Relaxed surfaces of Si2S2O3 (C2/c)

Miller indices refer to the conventional cell with roughly a = 8.7 Å, b = 5.0 Å, c = 11.3 Å, beta = 96.5°. A slab's termination, or an adsorbate's site, needn't be the most stable one. Unless it was free, the lattice is the bulk crystal's, which may come from another functional.

A (001) slab (6 O, 4 S and 4 Si atoms), relaxed in r2SCAN:
14
Lattice="4.989 0 0 -2.4945 4.5084 0 0 0 24.3728" pbc="T T F"
S 1.341 1.712 6.861
Si 1.01 1.874 8.883
O -0.498 2.379 9.248
O 1.973 2.964 9.634
O 1.245 0.448 9.66
Si -1.508 3.404 9.943
S -1.23 3.279 12.108
S 3.725 1.229 12.265
Si 4.003 1.104 14.43
O 0.521 1.545 14.739
O 1.25 4.06 14.713
O 2.992 2.129 15.125
Si 1.485 2.634 15.49
S 1.154 2.796 17.512
